Relaxed point defects in In2O3 (Pbcn)

Each is one defect in a periodic cell, named by the atoms that it adds and removes. Nearby atoms may have rearranged, and its site needn't be the most stable one. Unless it was free, the lattice is the bulk crystal's, which may come from another functional.

O in place of one In atom (In31O49, charge -5), loosely relaxed in r2SCAN:
80
Lattice="0 11.032 0 -7.9747 5.516 -5.6108 -7.9747 5.516 5.6108" pbc="T T T"
O -6.904 5.027 -4.672
O -7.953 10.789 -4.208
O -9.025 15.765 -3.532
O -5.197 10.452 -3.408
O -6.8 13.191 -3.39
O -6.78 7.708 -3.177
O -4.966 4.905 -3.114
In -8.792 6.853 -3.095
In -11.041 9.622 -3.02
In -8.878 12.411 -3.02
In -10.975 15.228 -2.985
In -7.009 15.272 -2.754
In -4.885 6.945 -2.748
In -4.893 12.473 -2.7
In -7.058 9.681 -2.606
O -10.718 11.604 -2.409
O -9.175 8.877 -2.214
O -10.817 17.283 -2.197
O -9.532 13.957 -1.744
O -4.038 8.523 -1.472
O -12.118 14.173 -1.53
O -3.941 2.986 -1.417
O -7.949 5.771 -1.402
O -11.963 8.616 -1.388
O -7.997 11.281 -1.4
O -14.663 19.701 -0.853
O -12.814 11.689 -0.728
O -5.247 11.667 -0.675
O -6.753 14.416 -0.685
O -14.766 14.528 -0.659
O -5.157 6.193 -0.558
O -13.161 17.158 -0.568
O -6.78 8.95 -0.519
In -10.899 12.554 -0.354
In -3.023 6.959 -0.192
In -8.908 9.688 -0.158
In -3.125 12.44 -0.189
In -8.874 15.209 -0.181
In -11.071 18.003 -0.171
In -0.816 4.03 -0.148
In -0.694 9.866 -0.046
In -4.882 4.183 0.083
In -7.044 6.924 0.12
In -4.878 9.671 0.132
In -7.069 12.426 0.142
In -15.046 17.906 0.134
In -13.049 9.834 0.162
In -12.945 15.105 0.16
O -2.867 10.44 0.312
O -2.736 4.902 0.504
O -1.361 2.153 0.646
O -9.188 7.695 0.603
O -1.16 7.723 0.573
O -10.676 10.525 0.613
O -10.751 15.985 0.563
O -9.107 13.217 0.704
O -11.88 13.601 1.339
O -7.953 16.338 1.329
O -3.958 8.08 1.374
O -7.932 10.796 1.406
O -4.079 13.592 1.366
O -12.018 19.16 1.354
O -5.211 4.937 2.13
O -6.756 7.722 2.147
O -5.158 10.536 2.14
O -6.759 13.198 2.147
In -10.971 9.68 2.613
In -11.009 15.189 2.633
In -8.825 6.901 2.672
In -8.867 12.432 2.664
In -7.084 15.193 2.911
In -4.934 6.931 2.959
In -6.976 9.717 2.973
In -4.923 12.513 3.02
O -10.781 17.222 3.279
O -9.155 8.894 3.364
O -10.71 11.7 3.41
O -9.198 14.41 3.408
O -7.941 5.706 4.084
O -7.996 11.295 4.194

O in place of one In atom (In31O49, charge +2, atomic moments summing to 2.6 μB), loosely relaxed in r2SCAN:
80
Lattice="0 11.032 0 -7.9747 5.516 -5.6108 -7.9747 5.516 5.6108" pbc="T T T"
O -7.974 10.795 -4.196
O -8.077 16.213 -4.121
O -5.201 4.895 -3.4
O -5.164 10.423 -3.385
O -6.763 13.185 -3.391
O -6.8 7.719 -3.193
In -8.834 6.892 -2.988
In -11.044 9.636 -2.956
In -8.916 12.395 -2.986
In -11.051 15.164 -2.945
In -4.907 6.903 -2.681
In -4.885 12.421 -2.672
In -7.057 9.735 -2.595
In -7.035 15.153 -2.58
O -9.19 8.893 -2.209
O -10.818 11.646 -2.19
O -9.198 14.374 -2.181
O -10.742 17.159 -2.224
O -3.995 2.984 -1.419
O -7.962 5.746 -1.382
O -11.991 8.513 -1.4
O -3.958 8.504 -1.433
O -8.033 11.306 -1.386
O -12.024 13.969 -1.403
O -13.549 11.556 -0.738
O -5.18 6.139 -0.6
O -6.779 8.923 -0.551
O -5.197 11.618 -0.625
O -14.787 14.542 -0.613
O -13.149 17.139 -0.568
O -14.766 19.92 -0.594
O -6.763 14.405 -0.534
O -14.861 11.963 -0.4
In -3.066 6.898 -0.191
In -8.949 9.685 -0.176
In -3.135 12.383 -0.19
In -10.921 12.505 -0.18
In -11.026 17.921 -0.177
In -0.922 4.131 -0.14
In -0.924 9.615 -0.124
In -8.855 15.223 -0.125
In -4.876 4.149 0.134
In -7.053 6.909 0.144
In -4.873 9.626 0.138
In -12.908 9.567 0.215
In -7.05 12.389 0.16
In -12.887 15.126 0.188
In -15.02 17.897 0.177
O -10.866 10.485 0.533
O -2.787 4.916 0.597
O -1.191 7.631 0.574
O -9.171 7.684 0.56
O -2.774 10.421 0.586
O -9.13 13.241 0.647
O -10.751 15.921 0.58
O -1.407 2.216 0.692
O -3.937 8.058 1.374
O -8.036 10.809 1.39
O -11.96 13.522 1.366
O -3.995 13.548 1.399
O -11.908 19.058 1.409
O -7.962 16.344 1.485
O -5.169 4.913 2.201
O -6.778 7.686 2.213
O -5.18 10.418 2.199
O -6.739 13.129 2.227
In -8.889 6.951 2.601
In -11.042 9.657 2.642
In -11.022 15.153 2.629
In -8.872 12.416 2.67
In -4.886 6.937 2.861
In -7.072 9.693 2.905
In -6.988 15.11 2.927
In -4.875 12.387 2.988
O -9.177 8.896 3.398
O -10.743 11.648 3.37
O -9.11 14.464 3.416
O -10.663 17.134 3.41
O -7.959 11.256 4.219
O -7.809 5.836 4.308

O in place of one In atom (In31O49, charge -2, atomic moments summing to 0.9 μB), loosely relaxed in r2SCAN:
80
Lattice="0 11.032 0 -7.9747 5.516 -5.6108 -7.9747 5.516 5.6108" pbc="T T T"
O -7.951 10.789 -4.179
O -8.116 16.143 -4.055
O -5.19 4.882 -3.363
O -5.167 10.436 -3.388
O -6.764 13.171 -3.375
O -6.757 7.739 -3.188
In -8.732 6.888 -3.083
In -11.003 9.601 -3.014
In -8.89 12.381 -2.967
In -10.994 15.162 -2.953
In -4.926 6.919 -2.711
In -4.883 12.429 -2.665
In -7.038 9.693 -2.578
In -7.065 15.156 -2.589
O -9.171 8.886 -2.166
O -10.716 11.613 -2.248
O -10.723 17.173 -2.245
O -9.193 14.328 -2.113
O -4.013 2.993 -1.418
O -11.98 8.523 -1.419
O -3.966 8.521 -1.396
O -7.963 11.3 -1.373
O -11.945 14.046 -1.402
O -7.983 5.748 -1.345
O -14.746 14.519 -0.681
O -5.187 6.137 -0.605
O -12.907 11.593 -0.61
O -5.188 11.628 -0.607
O -13.155 17.145 -0.574
O -14.765 19.888 -0.579
O -6.767 8.935 -0.506
O -6.772 14.408 -0.524
In -8.893 9.679 -0.154
In -10.983 12.436 -0.195
In -11.046 17.939 -0.206
In -0.807 4.045 -0.131
In -3.083 6.899 -0.148
In -0.893 9.654 -0.086
In -3.117 12.434 -0.129
In -8.891 15.216 -0.116
In -4.877 4.162 0.146
In -7.044 6.908 0.148
In -4.879 9.628 0.186
In -12.901 9.672 0.166
In -7.034 12.397 0.186
In -12.949 15.077 0.179
In -15.035 17.889 0.169
O -2.764 4.902 0.55
O -9.188 7.668 0.556
O -1.218 7.657 0.615
O -10.717 10.439 0.635
O -2.814 10.418 0.577
O -9.154 13.209 0.635
O -10.75 15.966 0.604
O -1.476 2.298 0.774
O -3.995 8.023 1.437
O -7.978 10.816 1.416
O -11.898 13.576 1.406
O -4.139 13.564 1.39
O -11.951 19.076 1.382
O -7.981 16.332 1.503
O -5.17 4.938 2.183
O -6.804 7.734 2.152
O -5.169 10.44 2.208
O -6.785 13.11 2.257
In -8.925 6.981 2.578
In -11.066 9.669 2.655
In -8.924 12.416 2.667
In -11.035 15.176 2.652
In -6.974 15.076 2.915
In -4.984 6.933 3.036
In -7.048 9.723 2.98
In -4.871 12.398 2.993
O -9.207 8.924 3.372
O -10.794 11.675 3.384
O -9.124 14.475 3.43
O -10.743 17.177 3.395
O -6.954 5.87 4.151
O -8.042 11.323 4.231
O -8.299 6.081 4.484

O in place of one In atom (In31O49, charge -4, atomic moments summing to 0.9 μB), loosely relaxed in r2SCAN:
80
Lattice="0 11.032 0 -7.9747 5.516 -5.6108 -7.9747 5.516 5.6108" pbc="T T T"
O -7.106 5.38 -4.54
O -7.946 10.809 -4.208
O -8.906 15.716 -3.621
O -5.183 10.465 -3.417
O -6.788 13.229 -3.402
O -5.014 4.891 -3.269
In -8.708 6.853 -3.153
O -6.743 7.767 -3.17
In -11.028 9.619 -3.009
In -8.887 12.41 -3.023
In -10.945 15.197 -3.005
In -4.885 6.941 -2.749
In -4.889 12.47 -2.704
In -6.991 15.248 -2.685
In -7.044 9.716 -2.595
O -10.725 11.608 -2.345
O -9.169 8.872 -2.221
O -10.764 17.231 -2.241
O -9.461 14.039 -1.821
O -4.019 8.521 -1.458
O -12.065 14.126 -1.497
O -3.971 3.006 -1.434
O -7.949 5.762 -1.425
O -11.98 8.575 -1.41
O -7.989 11.297 -1.401
O -12.898 11.662 -0.674
O -5.238 11.662 -0.666
O -14.758 14.536 -0.671
O -14.716 19.84 -0.683
O -5.168 6.163 -0.604
O -6.747 14.415 -0.642
O -13.163 17.168 -0.59
O -6.778 8.948 -0.512
In -10.937 12.521 -0.318
In -3.036 6.941 -0.192
In -8.897 9.68 -0.169
In -3.13 12.444 -0.193
In -8.885 15.208 -0.167
In -11.047 17.983 -0.202
In -0.811 4.039 -0.146
In -0.764 9.841 -0.127
In -4.876 4.179 0.112
In -7.048 6.916 0.11
In -4.88 9.655 0.142
In -15.047 17.916 0.125
In -12.985 9.792 0.162
In -7.06 12.425 0.159
In -12.943 15.107 0.152
O -2.871 10.44 0.375
O -2.738 4.904 0.524
O -1.368 2.165 0.631
O -9.181 7.685 0.592
O -1.178 7.711 0.557
O -10.684 10.495 0.596
O -10.756 15.984 0.563
O -9.121 13.203 0.672
O -11.88 13.599 1.348
O -7.942 16.332 1.329
O -11.991 19.13 1.342
O -3.96 8.054 1.387
O -7.943 10.804 1.402
O -4.078 13.588 1.363
O -6.759 7.713 2.148
O -5.196 4.94 2.154
O -5.16 10.495 2.151
O -6.76 13.193 2.205
In -10.981 9.66 2.605
In -11.023 15.191 2.628
In -8.826 6.899 2.667
In -8.894 12.42 2.65
In -7.064 15.192 2.92
In -4.952 6.931 2.993
In -6.999 9.715 2.965
In -4.885 12.458 2.982
O -10.774 17.214 3.31
O -9.16 8.894 3.363
O -10.747 11.676 3.389
O -9.195 14.402 3.39
O -7.945 5.695 4.08
O -8.012 11.308 4.195

In in place of one O atom (In33O47, charge +3), loosely relaxed in r2SCAN:
80
Lattice="0 11.032 0 -7.9747 5.516 -5.6108 -7.9747 5.516 5.6108" pbc="T T T"
In -7.964 9.619 -4.219
O -7.976 16.429 -4.208
O -5.22 4.924 -3.456
O -5.117 10.563 -3.506
O -6.796 13.127 -3.419
O -6.792 7.893 -3.312
In -8.864 6.887 -2.877
In -11.112 9.647 -2.929
In -8.894 12.402 -2.924
In -10.988 15.184 -2.867
In -4.926 6.875 -2.673
In -7.067 15.174 -2.686
In -4.862 12.528 -2.642
O -9.187 8.914 -2.324
O -10.737 11.634 -2.192
O -9.119 14.402 -2.222
O -10.745 17.186 -2.221
In -6.3 9.753 -2.049
O -7.871 11.193 -1.46
O -3.767 3.141 -1.361
O -7.891 5.736 -1.398
O -11.997 8.493 -1.419
O -4.208 8.655 -1.443
O -11.919 14.01 -1.387
In -1.685 4.238 -0.758
O -5.213 11.555 -0.66
O -6.704 14.344 -0.651
O -5.167 6.166 -0.602
O -13.176 11.667 -0.585
O -13.185 17.152 -0.613
O -14.803 19.919 -0.584
O -14.729 14.423 -0.489
In -3.115 7.014 -0.161
O -6.743 8.896 -0.249
In -8.877 9.653 -0.197
In -11.034 12.446 -0.155
In -8.855 15.175 -0.172
In -11.071 17.934 -0.173
In -0.909 9.657 -0.118
In -3.047 12.392 -0.133
In -12.934 9.666 0.059
In -15.056 12.4 0.07
In -12.809 15.164 0.119
In -15.028 17.919 0.118
In -4.945 4.157 0.185
In -7.038 6.847 0.222
In -7.071 12.396 0.175
In -4.828 9.664 0.414
O -1.183 2.385 0.503
O -9.179 7.635 0.497
O -10.773 10.425 0.458
O -1.176 7.611 0.613
O -9.155 13.188 0.568
O -10.73 15.94 0.563
O -2.862 5.049 0.702
O -2.755 10.442 0.651
O -12.042 19.091 1.338
O -7.975 10.818 1.403
O -11.938 13.549 1.45
O -4.012 13.548 1.355
O -7.977 16.28 1.403
O -3.908 8.061 1.468
O -5.22 4.907 2.243
O -6.795 13.186 2.242
O -6.771 7.632 2.308
O -5.177 10.425 2.348
In -11.12 9.662 2.391
In -8.912 6.846 2.585
In -8.877 12.395 2.635
In -11.005 15.188 2.622
In -4.877 6.903 2.979
In -7.073 9.649 3.002
In -4.915 12.446 2.962
In -7.096 15.176 2.977
O -9.206 8.894 3.054
O -10.784 17.198 3.407
O -10.736 11.553 3.468
O -9.247 14.344 3.457
O -8.059 5.734 4.204
O -8.08 11.187 4.271

In in place of one O atom (In33O47, charge +5), loosely relaxed in r2SCAN:
80
Lattice="0 11.032 0 -7.9747 5.516 -5.6108 -7.9747 5.516 5.6108" pbc="T T T"
In -7.974 9.415 -4.222
O -7.975 16.417 -4.209
O -6.08 10.613 -3.845
O -5.202 4.951 -3.424
O -6.863 13.178 -3.433
O -6.792 7.826 -3.257
In -11.054 9.659 -2.92
In -8.947 12.475 -2.88
In -11.015 15.21 -2.872
In -8.839 6.841 -2.843
In -5.006 12.417 -2.732
In -7.062 15.191 -2.691
In -4.894 6.883 -2.612
O -9.104 8.913 -2.371
O -10.766 11.663 -2.155
O -9.153 14.469 -2.2
O -10.726 17.192 -2.201
In -6.337 9.682 -2.004
O -4.339 8.8 -1.572
O -7.932 11.183 -1.493
O -7.82 5.734 -1.362
O -11.955 8.521 -1.416
O -11.961 14.036 -1.392
O -3.653 3.273 -1.246
In -1.662 4.166 -0.81
O -5.25 11.568 -0.744
O -6.741 14.306 -0.681
O -13.153 17.177 -0.655
O -13.192 11.674 -0.607
O -14.769 19.978 -0.604
O -5.019 6.136 -0.493
O -14.806 14.42 -0.443
O -6.749 8.888 -0.179
In -8.894 9.651 -0.165
In -3.082 12.394 -0.192
In -8.886 15.193 -0.17
In -11.083 17.95 -0.17
In -2.963 6.892 -0.062
In -0.91 9.67 -0.112
In -11.062 12.47 -0.128
In -15.081 12.351 0.037
In -12.909 9.693 0.061
In -7.114 12.377 0.147
In -12.864 15.173 0.115
In -14.969 17.985 0.085
In -5.055 4.073 0.202
In -6.985 6.837 0.258
O -1.185 2.312 0.439
In -4.786 9.647 0.38
O -9.188 7.621 0.471
O -10.783 10.44 0.507
O -1.106 7.657 0.64
O -2.772 10.461 0.615
O -9.188 13.214 0.603
O -10.807 15.954 0.62
O -1.911 5.09 1.033
O -3.96 13.597 1.346
O -3.855 8.037 1.432
O -7.972 10.839 1.406
O -7.974 16.267 1.404
O -12.099 19.068 1.368
O -11.986 13.594 1.458
O -5.142 4.921 2.187
O -6.759 13.212 2.209
O -6.762 7.621 2.336
O -5.165 10.438 2.295
In -11.167 9.647 2.417
In -8.963 6.837 2.551
In -10.896 15.103 2.605
In -8.832 12.374 2.666
In -4.882 12.469 2.932
In -4.865 6.919 2.975
O -9.205 8.887 2.98
In -7.054 9.65 2.98
In -7.062 15.191 2.977
O -10.928 17.166 3.298
O -9.212 14.302 3.491
O -10.694 11.562 3.558
O -8.128 5.728 4.168
O -8.019 11.174 4.312

In in place of one O atom (In33O47, charge -1), loosely relaxed in r2SCAN:
80
Lattice="0 11.032 0 -7.9747 5.516 -5.6108 -7.9747 5.516 5.6108" pbc="T T T"
O -8.139 10.981 -4.312
O -7.932 16.472 -4.178
O -5.094 4.709 -3.403
O -5.166 10.463 -3.407
O -6.81 13.201 -3.376
In -9.407 6.843 -3.21
In -8.939 12.538 -2.954
In -11.103 9.672 -2.904
In -11.13 15.108 -2.943
In -7.171 9.954 -2.833
In -4.454 6.713 -2.672
In -4.93 12.447 -2.665
In -7.017 15.237 -2.642
In -6.818 7.469 -2.54
O -9.322 8.811 -2.194
O -10.769 11.69 -2.232
O -9.17 14.528 -2.226
O -10.907 17.056 -2.114
O -7.98 5.947 -1.472
O -3.996 2.983 -1.396
O -12.018 8.479 -1.379
O -8.024 11.289 -1.438
O -11.983 14.012 -1.362
O -3.776 8.538 -1.29
O -5.218 11.606 -0.627
O -6.783 14.439 -0.607
O -6.778 8.773 -0.543
O -13.164 11.647 -0.538
O -14.762 14.443 -0.528
O -13.193 17.157 -0.549
O -14.783 19.959 -0.545
O -5.113 6.068 -0.346
In -0.966 4.201 -0.22
In -8.871 9.608 -0.185
In -0.947 9.712 -0.157
In -11.005 12.408 -0.175
In -3.142 12.42 -0.227
In -8.901 15.187 -0.17
In -11.029 17.939 -0.143
In -3.068 6.884 -0.026
In -15.071 12.433 0.043
In -4.915 9.616 0.133
In -7.06 12.4 0.132
In -15.052 17.972 0.135
In -4.892 4.067 0.222
In -12.874 9.627 0.165
In -12.85 15.171 0.182
In -6.984 6.803 0.337
O -1.244 2.168 0.452
O -9.13 13.17 0.545
O -2.794 4.867 0.645
O -9.165 7.648 0.639
O -1.24 7.772 0.616
O -10.74 10.406 0.579
O -10.741 15.954 0.604
O -2.719 10.541 0.717
O -7.954 10.767 1.359
O -11.804 13.579 1.397
O -7.984 16.271 1.405
O -11.933 19.001 1.403
O -4.037 8.052 1.453
O -3.929 13.477 1.46
O -5.212 10.419 2.184
O -6.761 13.185 2.177
O -5.201 4.87 2.295
O -6.792 7.628 2.332
In -8.926 6.854 2.646
In -10.977 9.508 2.592
In -8.847 12.39 2.608
In -11.006 15.156 2.657
In -4.916 6.883 3.017
In -7.048 9.664 2.963
In -4.97 12.399 3.008
In -7.068 15.151 2.987
O -9.139 8.858 3.395
O -9.126 14.379 3.377
O -10.775 17.14 3.399
O -10.589 11.482 3.501
O -8.01 5.729 4.195
O -7.922 11.288 4.17

In in place of one O atom (In33O47, charge -3), loosely relaxed in r2SCAN:
80
Lattice="0 11.032 0 -7.9747 5.516 -5.6108 -7.9747 5.516 5.6108" pbc="T T T"
O -8.006 10.937 -4.186
O -8.06 16.13 -4.222
O -5.125 4.759 -3.385
O -6.756 13.164 -3.341
In -9.211 6.614 -3.151
In -6.911 8.016 -3.103
In -8.998 12.445 -2.998
In -10.998 9.571 -2.94
In -11.125 15.071 -2.907
In -4.778 12.644 -2.706
In -7.045 15.188 -2.633
In -4.779 6.776 -2.513
In -6.682 10.399 -2.433
O -9.232 8.637 -2.184
O -10.792 11.606 -2.219
O -9.216 14.388 -2.197
O -10.911 17.042 -2.173
O -3.951 3.05 -1.386
O -8.047 5.729 -1.431
O -11.962 8.46 -1.402
O -12.014 13.973 -1.359
O -3.779 8.567 -1.287
O -8.152 11.398 -1.32
O -5.332 11.559 -0.772
O -14.762 14.439 -0.699
O -13.14 11.58 -0.607
O -6.754 14.378 -0.58
O -13.186 17.159 -0.586
O -14.744 19.897 -0.584
O -5.111 6.074 -0.359
O -6.81 8.943 -0.208
In -8.888 9.609 -0.208
In -1.02 9.654 -0.214
In -3.153 12.411 -0.213
In -8.87 15.176 -0.154
In -11.015 17.897 -0.169
In -0.839 4.124 -0.097
In -3.049 6.849 -0.066
In -11.041 12.432 -0.141
In -7.057 6.871 0.126
In -12.857 9.619 0.144
In -15.032 12.347 0.128
In -4.907 4.078 0.239
In -4.869 9.6 0.196
In -7.101 12.413 0.22
In -12.929 15.144 0.166
In -15.047 17.933 0.166
O -1.343 2.116 0.493
O -10.72 15.912 0.542
O -2.739 4.843 0.642
O -9.168 7.623 0.612
O -1.228 7.707 0.575
O -10.739 10.439 0.566
O -9.192 13.219 0.641
O -2.817 10.489 0.684
O -11.83 19.119 1.341
O -8.069 10.824 1.426
O -4.055 13.46 1.402
O -11.945 13.569 1.436
O -7.925 16.286 1.4
O -3.975 8.003 1.468
O -12.882 16.261 2.034
O -5.23 10.422 2.192
O -6.8 13.175 2.234
O -5.157 4.815 2.292
O -6.774 7.595 2.275
In -8.852 6.868 2.644
In -10.94 9.649 2.605
In -11.036 15.179 2.613
In -8.909 12.409 2.681
In -7.096 9.648 2.898
In -4.926 6.833 2.98
In -4.973 12.398 3.009
In -7.048 15.172 2.99
O -9.155 8.867 3.401
O -9.153 14.421 3.361
O -10.706 17.169 3.418
O -10.745 11.604 3.462
O -7.973 5.719 4.215
O -8.002 11.287 4.224

In in place of one O atom (In33O47, charge +4, atomic moments summing to 0.7 μB), relaxed in r2SCAN:
80
Lattice="0 11.032 0 -7.9747 5.516 -5.6108 -7.9747 5.516 5.6108" pbc="T T T"
In -7.969 9.443 -4.213
O -7.975 16.42 -4.208
O -5.218 4.932 -3.459
O -5.201 10.57 -3.539
O -6.816 13.108 -3.435
O -6.791 7.87 -3.271
In -8.864 6.847 -2.861
In -11.125 9.658 -2.934
In -8.909 12.453 -2.894
In -10.997 15.193 -2.861
In -4.907 6.874 -2.655
In -4.874 12.525 -2.652
In -7.053 15.172 -2.683
O -9.18 8.921 -2.396
O -10.733 11.646 -2.186
O -9.123 14.439 -2.215
O -10.746 17.187 -2.205
In -6.272 9.748 -2.023
O -7.881 11.179 -1.5
O -3.763 3.149 -1.367
O -7.871 5.732 -1.386
O -11.988 8.501 -1.422
O -4.212 8.665 -1.439
O -11.931 14.016 -1.384
In -1.707 4.232 -0.782
O -5.225 11.545 -0.675
O -6.703 14.336 -0.659
O -5.144 6.161 -0.581
O -13.175 11.669 -0.601
O -13.189 17.162 -0.62
O -14.799 19.954 -0.59
O -14.737 14.432 -0.415
In -3.101 7.01 -0.153
O -6.749 8.897 -0.235
In -8.874 9.664 -0.201
In -3.067 12.391 -0.151
In -8.858 15.185 -0.164
In -11.072 17.941 -0.169
In -0.921 9.656 -0.122
In -11.038 12.455 -0.146
In -12.925 9.676 0.054
In -15.057 12.359 0.055
In -12.795 15.175 0.127
In -15.014 17.969 0.089
In -4.945 4.144 0.175
In -7.023 6.849 0.229
In -7.071 12.395 0.165
In -4.82 9.661 0.424
O -1.185 2.359 0.464
O -9.178 7.648 0.477
O -10.767 10.431 0.458
O -1.158 7.593 0.63
O -9.15 13.191 0.561
O -10.737 15.949 0.584
O -2.78 5.055 0.733
O -2.757 10.448 0.653
O -4.012 13.55 1.348
O -12.053 19.092 1.334
O -7.974 10.831 1.403
O -7.975 16.293 1.403
O -3.897 8.061 1.472
O -11.938 13.55 1.457
O -5.213 4.916 2.222
O -6.799 13.189 2.247
O -6.771 7.646 2.33
O -5.182 10.43 2.349
In -11.13 9.66 2.381
In -8.927 6.849 2.577
In -8.877 12.394 2.643
In -11.004 15.174 2.63
In -4.876 6.909 2.974
O -9.201 8.896 3.041
In -7.077 9.662 3.006
In -4.91 12.455 2.952
In -7.092 15.184 2.97
O -10.807 17.191 3.386
O -10.723 11.546 3.482
O -9.245 14.336 3.464
O -8.078 5.731 4.192
O -8.069 11.175 4.31

In in place of one O atom (In33O47, charge -2, atomic moments summing to 0.8 μB), loosely relaxed in r2SCAN:
80
Lattice="0 11.032 0 -7.9747 5.516 -5.6108 -7.9747 5.516 5.6108" pbc="T T T"
O -7.977 10.891 -4.16
O -8.049 16.128 -4.228
O -5.14 4.827 -3.384
O -6.75 13.155 -3.334
In -9.245 6.571 -3.164
In -7.026 8.067 -3.082
In -10.998 9.568 -2.952
In -8.985 12.427 -2.995
In -11.12 15.05 -2.917
In -4.763 12.635 -2.715
In -4.767 6.831 -2.572
In -7.038 15.179 -2.634
In -6.634 10.418 -2.35
O -9.218 8.622 -2.198
O -10.792 11.599 -2.222
O -9.204 14.393 -2.2
O -10.919 17.019 -2.158
O -8.006 5.77 -1.459
O -3.953 3.053 -1.395
O -11.956 8.466 -1.41
O -12.005 13.965 -1.365
O -3.834 8.556 -1.322
O -8.161 11.399 -1.301
O -5.336 11.555 -0.763
O -13.149 11.586 -0.6
O -14.754 14.409 -0.62
O -6.76 14.392 -0.577
O -13.181 17.167 -0.585
O -14.744 19.889 -0.581
O -5.142 6.096 -0.46
O -6.805 8.919 -0.239
In -8.888 9.61 -0.194
In -1.005 9.63 -0.211
In -3.143 12.416 -0.215
In -8.867 15.187 -0.167
In -11.015 17.915 -0.17
In -0.855 4.133 -0.097
In -3.061 6.855 -0.09
In -11.024 12.429 -0.148
In -12.858 9.624 0.139
In -15.038 12.31 0.139
In -12.894 15.164 0.143
In -4.905 4.099 0.214
In -7.061 6.864 0.171
In -4.873 9.596 0.213
In -7.108 12.429 0.23
In -15.038 17.919 0.183
O -1.318 2.11 0.498
O -10.715 15.921 0.54
O -2.757 4.854 0.629
O -9.17 7.627 0.622
O -1.227 7.678 0.579
O -10.74 10.443 0.569
O -2.814 10.476 0.675
O -9.194 13.232 0.65
O -11.841 19.141 1.34
O -8.051 10.813 1.434
O -4.049 13.463 1.394
O -11.964 13.574 1.419
O -7.937 16.289 1.401
O -3.987 7.989 1.452
O -12.892 16.238 2.034
O -5.229 10.406 2.212
O -6.797 13.175 2.243
O -5.166 4.83 2.26
O -6.774 7.6 2.297
In -10.943 9.663 2.611
In -11.025 15.181 2.607
In -8.859 6.873 2.658
In -8.892 12.402 2.686
In -7.092 9.642 2.935
In -4.921 6.829 2.988
In -4.967 12.396 3.003
In -7.047 15.17 2.987
O -9.153 8.872 3.415
O -10.741 11.622 3.446
O -9.162 14.411 3.368
O -10.715 17.171 3.415
O -7.979 5.708 4.212
O -7.986 11.269 4.234
